Relaxed point defects in Ba15Sc16Ir4O45 (C2/m)

Each is one defect in a periodic cell, named by the atoms that it adds and removes. Nearby atoms may have rearranged, and its site needn't be the most stable one. Unless it was free, the lattice is the bulk crystal's, which may come from another functional.

One O vacancy (Ba30Ir8O89Sc32, charge +2), relaxed in r2SCAN:
159
Lattice="-6.6524 0 -7.9286 -4.9823 14.3457 -0.0062 13.277 0 -7.9038" pbc="T T T"
O 4.109 7.172 -15.816
Ba 1.631 14.326 -15.813
Sc 3.289 5.714 -14.623
Ir 3.313 11.477 -14.551
Ba 0.039 11.483 -13.752
Ba 5.016 2.831 -13.739
Ba 4.927 8.646 -13.722
O 4.929 0.002 -13.201
O 2.502 1.38 -13.207
O 7.537 1.491 -13.204
O 2.472 4.352 -13.197
O 4.921 5.718 -13.219
O 2.517 7.122 -13.203
O -0.092 8.544 -13.196
O 2.497 10.099 -13.212
O 2.522 12.857 -13.202
Sc 1.647 2.853 -12.064
Sc 1.64 8.594 -12.06
Sc -3.324 11.488 -12.077
Sc 6.615 5.73 -12.048
Sc 1.653 14.343 -12.048
Sc 3.303 -0.001 -11.694
Sc 8.29 2.858 -11.673
Sc 3.307 5.731 -11.693
Sc -1.661 8.626 -11.686
Sc 3.298 11.475 -11.678
O 5.008 0.001 -10.53
O -2.54 1.378 -10.529
O 7.426 1.382 -10.528
O 2.423 1.486 -10.523
O 0.058 2.837 -10.522
O 10.031 2.845 -10.538
O 2.438 4.234 -10.523
O 7.442 4.345 -10.542
O -2.415 4.365 -10.512
O 5.005 5.729 -10.525
O -2.446 7.088 -10.511
O 7.42 7.119 -10.537
O 2.423 7.19 -10.52
O 0.033 8.62 -10.518
O 2.47 9.976 -10.538
O -2.556 10.085 -10.533
O 7.405 10.092 -10.536
O -4.928 11.47 -10.541
O 5.037 11.482 -10.525
O -2.548 12.851 -10.541
O 2.44 12.956 -10.525
Ba 4.922 2.832 -10.001
Ba 0.078 5.691 -10.016
Ba -5.005 8.664 -10.047
Ba 5.002 8.654 -10.016
Ba -0.06 11.495 -10.006
Ba -4.953 14.317 -10.019
Ba 5.008 14.335 -10.002
Ir 1.63 2.856 -9.177
Ir -3.354 11.473 -9.2
Ir 6.611 11.475 -9.186
Sc -3.325 5.709 -9.108
Sc 6.624 5.714 -9.113
Sc 1.654 8.623 -9.113
Sc -8.342 14.321 -9.123
Sc 1.636 14.344 -9.106
Ba 3.362 5.667 -8.078
Ba -1.677 2.788 -7.978
O -4.211 4.278 -7.989
O -4.233 7.131 -8.007
Ba -1.677 8.721 -7.977
O 0.828 1.432 -7.917
O 10.794 1.431 -7.892
O -4.178 1.451 -7.939
O 5.793 1.457 -7.896
O -6.664 2.85 -7.914
O 3.323 2.838 -7.937
Ba 8.286 2.838 -7.896
O 10.774 4.247 -7.883
O 0.849 4.281 -7.859
O 5.777 4.262 -7.918
O -1.72 5.726 -7.878
O 8.277 5.714 -7.896
O 0.875 7.129 -7.85
O 5.786 7.16 -7.912
O -6.664 8.625 -7.92
O 3.315 8.64 -7.925
Ba 8.281 8.674 -7.894
O -4.143 10.049 -7.927
O -9.17 10.074 -7.929
O 0.8 10.075 -7.931
O 5.82 10.064 -7.899
Ba -6.667 11.479 -7.914
O -1.67 11.465 -7.93
Ba 3.325 11.5 -7.948
O 8.287 11.473 -7.901
O -9.167 12.884 -7.927
O -4.151 12.873 -7.919
O 0.799 12.891 -7.919
O 5.818 12.882 -7.903
O -6.66 14.334 -7.932
Ba -1.667 14.322 -7.947
O 3.308 14.339 -7.909
Ba -6.728 5.665 -7.788
Sc -0.112 5.72 -6.782
Ir -4.967 2.864 -6.663
Sc -4.991 8.611 -6.735
Sc 4.966 8.618 -6.719
Sc -4.988 14.312 -6.736
Sc 4.983 14.333 -6.711
Ir 4.969 2.859 -6.631
Ir 0.001 11.485 -6.643
Ba 1.72 2.748 -5.846
Ba -3.461 5.692 -5.822
Ba 6.634 5.694 -5.837
Ba 1.647 8.746 -5.824
Ba -3.268 11.473 -5.844
Ba -8.359 14.335 -5.837
Ba 1.61 14.335 -5.821
O -0.808 1.374 -5.308
O 4.187 1.473 -5.279
O -3.357 2.915 -5.341
O 6.544 2.873 -5.282
O -5.778 4.24 -5.313
O 4.093 4.228 -5.313
O -5.779 7.189 -5.324
O 4.055 7.225 -5.309
O -3.318 8.484 -5.344
O -5.751 9.98 -5.299
O 4.182 10.001 -5.278
O -0.811 10.099 -5.305
O -8.379 11.463 -5.317
O 1.579 11.489 -5.299
O -0.801 12.849 -5.292
O -5.791 12.949 -5.311
O 4.179 12.964 -5.285
O -3.376 14.334 -5.301
O -0.579 4.356 -5.231
O -0.517 7.102 -5.225
Sc -1.64 2.844 -4.16
Sc -6.641 11.467 -4.16
Sc -1.642 8.598 -4.149
Sc -1.669 14.327 -4.135
Sc 3.569 5.73 -4.049
Sc 4.982 2.824 -3.756
Sc -4.982 8.592 -3.774
Sc -0.019 11.479 -3.762
Sc -4.999 14.325 -3.789
Sc -0.152 5.725 -3.66
O 1.774 5.708 -3.133
O -3.272 8.654 -2.653
O 1.69 0.004 -2.625
O -0.885 1.492 -2.641
O -0.911 4.232 -2.557
O -0.951 7.185 -2.563
O -0.823 9.954 -2.638
O -5.867 12.849 -2.634
O -0.881 12.948 -2.615
Ba 1.557 2.813 -2.092
Ba -3.349 5.696 -2.069
Ba -3.409 11.476 -2.083
Ir -1.702 2.842 -1.263
Sc -1.692 8.625 -1.181
